Relaxed structures: Fm-3m SrS(100) on I41/amd GdVO4(110)

5 cells of SrS(100) on 3 of GdVO4(110), with [001] along [001]; the film is strained by +4.8% and +0.8% in the plane and −0.8% along its normal. The learned potential PET-MAD placed the film on the substrate, for up to three pairs of terminations. DFT then relaxed up to 6 Å on each side of the interface, with the rest of the substrate held and the rest of the film rigid, and the same atoms of each slab alone.

The interface (24 Gd, 96 O, 30 S, 30 Sr and 24 V atoms), relaxed in r2SCAN+rVV10:
204
Lattice="3.3437 5.3591 0 -14.5559 5.3591 0 0 0 50.4" pbc="T T F"
O -1.327 1.228 6.775
O -7.253 4.131 6.768
O -1.287 4.131 6.768
O -9.916 6.587 6.775
O -3.95 6.587 6.775
O -9.876 9.49 6.768
V -7.278 2.681 7.638
V -1.312 2.681 7.638
V -9.901 8.04 7.638
Gd -11.575 5.36 7.866
Gd -5.609 5.36 7.866
Gd 0.358 5.36 7.866
O -2.749 2.307 8.586
O -5.848 3.055 8.595
O 0.118 3.055 8.595
O -11.338 7.666 8.586
O -5.372 7.666 8.586
O -8.471 8.414 8.595
O -9.975 4.939 9.34
O -4.009 4.939 9.34
O 1.958 4.939 9.34
O -13.175 5.785 9.335
O -7.209 5.785 9.335
O -1.242 5.785 9.335
Gd -4.295 2.68 10.199
Gd 1.672 2.68 10.199
Gd -6.917 8.039 10.199
V 0 0.001 10.251
V -8.59 5.36 10.251
V -2.623 5.36 10.251
O -0.196 1.412 11.172
O -8.389 3.944 11.166
O -2.422 3.944 11.166
O -8.786 6.771 11.172
O -2.819 6.771 11.172
O -11.012 9.303 11.166
O -3.176 1.422 11.797
O -5.412 3.936 11.799
O 0.555 3.936 11.799
O -11.765 6.781 11.797
O -5.798 6.781 11.797
O -8.035 9.295 11.799
Gd -7.278 2.68 12.725
Gd -1.311 2.68 12.725
V -11.573 5.359 12.725
V -5.606 5.359 12.725
V 0.36 5.359 12.725
Gd -9.901 8.039 12.725
O -12.94 4.925 13.656
O -6.974 4.925 13.656
O -1.007 4.925 13.656
O -10.205 5.793 13.656
O -4.239 5.793 13.656
O 1.728 5.793 13.656
O -5.662 2.246 14.326
O 0.304 2.246 14.326
O -2.927 3.113 14.326
O -8.285 7.605 14.326
O -11.517 8.473 14.326
O -5.55 8.473 14.326
Gd 0 0 15.256
V -4.295 2.68 15.256
V 1.672 2.68 15.256
Gd -8.589 5.359 15.256
Gd -2.623 5.359 15.256
V -6.918 8.039 15.256
O -10.473 4.098 16.187
O -4.506 4.098 16.187
O 1.46 4.099 16.187
O -12.673 6.62 16.187
O -6.706 6.62 16.187
O -0.74 6.62 16.187
O -1.1 1.261 16.857
O -7.489 4.099 16.857
O -1.523 4.099 16.857
O -9.689 6.62 16.857
O -3.723 6.62 16.857
O -10.112 9.458 16.857
V -7.278 2.68 17.787
V -1.311 2.68 17.787
Gd -11.573 5.359 17.787
Gd -5.606 5.359 17.787
Gd 0.36 5.359 17.787
V -9.901 8.039 17.787
O -2.679 2.246 18.718
O -5.91 3.113 18.718
O 0.056 3.113 18.718
O -11.268 7.605 18.718
O -5.302 7.605 18.718
O -8.533 8.473 18.718
O -9.957 4.925 19.388
O -3.99 4.925 19.388
O 1.976 4.925 19.388
O -13.188 5.793 19.388
O -7.222 5.793 19.388
O -1.255 5.793 19.388
V 0 0 20.318
Gd -4.295 2.68 20.318
Gd 1.672 2.68 20.318
V -8.589 5.359 20.318
V -2.623 5.359 20.318
Gd -6.918 8.039 20.318
O -8.396 3.937 21.229
O -8.783 6.781 21.23
O -2.854 6.791 21.202
O -10.981 9.286 21.202
O -0.198 1.4 21.291
O -2.424 3.959 21.291
O -5.464 3.97 21.866
O -11.715 6.748 21.865
O -5.886 6.779 21.923
O -7.949 9.299 21.924
O -3.206 1.408 22.031
O 0.583 3.951 22.031
V -5.685 5.348 22.825
V -11.494 5.37 22.825
Gd -4.002 8.021 22.809
Gd -9.833 8.057 22.809
Gd -1.312 2.679 22.983
V 0.36 5.359 22.971
O -12.89 4.932 23.704
O -4.289 5.787 23.705
O -7.051 4.907 23.754
O -10.128 5.812 23.753
O -1.016 4.899 23.902
O 1.736 5.818 23.902
O -5.637 2.085 24.144
O -11.543 8.634 24.142
O -8.316 7.628 24.515
O -5.519 8.45 24.513
O 0.254 2.32 24.722
O -2.878 3.039 24.722
V -4.516 2.667 25.3
Gd -2.822 5.296 25.322
Gd -14.356 5.422 25.323
V -12.663 8.051 25.298
Gd -8.59 5.36 25.38
V -6.917 8.038 25.434
O -4.942 4.165 25.842
O -12.236 6.553 25.839
O -10.405 4.152 26.279
O -6.771 6.566 26.277
O 2.159 3.955 26.443
O -1.436 6.762 26.443
S -7.998 3.374 28.502
S -3.593 4.52 28.537
S -13.581 6.188 28.536
S -9.177 7.33 28.499
Sr -10.859 4.757 28.608
Sr -6.314 5.949 28.604
Sr -1.309 2.675 28.793
S 0.363 5.354 28.85
Sr -2.043 7.113 28.769
Sr -11.788 8.954 28.767
Sr -8.115 3.271 31.57
Sr -3.827 4.373 31.639
S -10.76 4.77 31.598
S -6.415 5.937 31.597
Sr -13.347 6.335 31.639
Sr -9.059 7.435 31.57
S -1.309 2.674 31.682
Sr 0.363 5.354 31.695
S -2.186 7.062 31.691
S -11.644 9.005 31.69
Sr -1.31 2.675 34.625
S -8.135 3.21 34.625
S -3.886 4.282 34.625
Sr -10.712 4.818 34.625
S 0.362 5.354 34.625
Sr -6.463 5.89 34.625
S -13.289 6.426 34.625
Sr -2.215 6.962 34.625
S -9.04 7.498 34.625
Sr -11.617 9.105 34.625
S -1.31 2.675 37.614
Sr -8.135 3.21 37.614
Sr -3.886 4.282 37.614
S -10.712 4.818 37.614
Sr 0.362 5.354 37.614
S -6.463 5.89 37.614
Sr -13.289 6.426 37.614
S -2.215 6.962 37.614
Sr -9.04 7.498 37.614
S -11.617 9.105 37.614
Sr -1.303 2.678 40.609
S -8.136 3.208 40.598
S -3.887 4.28 40.598
Sr -10.706 4.822 40.609
S 0.362 5.351 40.598
Sr -6.457 5.894 40.609
S -13.289 6.423 40.598
Sr -2.208 6.965 40.609
S -9.04 7.495 40.598
Sr -11.611 9.109 40.609
Sr -8.134 3.208 43.521
Sr -3.885 4.279 43.521
Sr 0.363 5.351 43.521
Sr -13.288 6.423 43.521
Sr -9.039 7.495 43.521
S -1.309 2.671 43.573
S -10.712 4.815 43.573
S -6.463 5.887 43.573
S -2.214 6.959 43.573
S -11.617 9.102 43.573

The strained slab of Fm-3m SrS(100) alone (30 S and 30 Sr atoms), relaxed in r2SCAN+rVV10:
60
Lattice="3.3437 5.3591 0 -14.5559 5.3591 0 0 0 28" pbc="T T F"
S -8.128 3.214 6.546
S -3.881 4.284 6.545
S 0.365 5.356 6.546
S -13.283 6.426 6.544
S -9.037 7.5 6.544
Sr -1.304 2.673 6.598
Sr -10.706 4.818 6.598
Sr -6.458 5.891 6.6
Sr -2.208 6.964 6.599
Sr -11.613 9.106 6.597
S -1.307 2.678 9.524
Sr -8.133 3.213 9.51
Sr -3.883 4.285 9.509
S -10.708 4.821 9.524
Sr 0.366 5.356 9.509
S -6.462 5.895 9.525
Sr -13.285 6.428 9.508
S -2.21 6.965 9.524
Sr -9.039 7.503 9.509
S -11.612 9.108 9.523
Sr -1.306 2.679 12.508
S -8.132 3.215 12.508
S -3.883 4.287 12.508
Sr -10.708 4.822 12.508
S 0.366 5.358 12.508
Sr -6.46 5.894 12.508
S -13.285 6.43 12.508
Sr -2.211 6.966 12.508
S -9.037 7.502 12.508
Sr -11.613 9.11 12.508
S -1.306 2.679 15.497
Sr -8.132 3.215 15.497
Sr -3.883 4.287 15.497
S -10.708 4.822 15.497
Sr 0.366 5.358 15.497
S -6.46 5.894 15.497
Sr -13.285 6.43 15.497
S -2.211 6.966 15.497
Sr -9.037 7.502 15.497
S -11.613 9.11 15.497
Sr -1.3 2.682 18.492
S -8.132 3.212 18.481
S -3.883 4.284 18.481
Sr -10.702 4.826 18.492
S 0.365 5.356 18.481
Sr -6.454 5.898 18.492
S -13.286 6.428 18.481
Sr -2.205 6.97 18.492
S -9.037 7.499 18.481
Sr -11.607 9.113 18.492
Sr -8.131 3.212 21.404
Sr -3.882 4.284 21.404
Sr 0.367 5.356 21.404
Sr -13.284 6.427 21.404
Sr -9.036 7.499 21.404
S -1.306 2.676 21.456
S -10.708 4.819 21.456
S -6.46 5.891 21.456
S -2.211 6.963 21.456
S -11.613 9.107 21.456
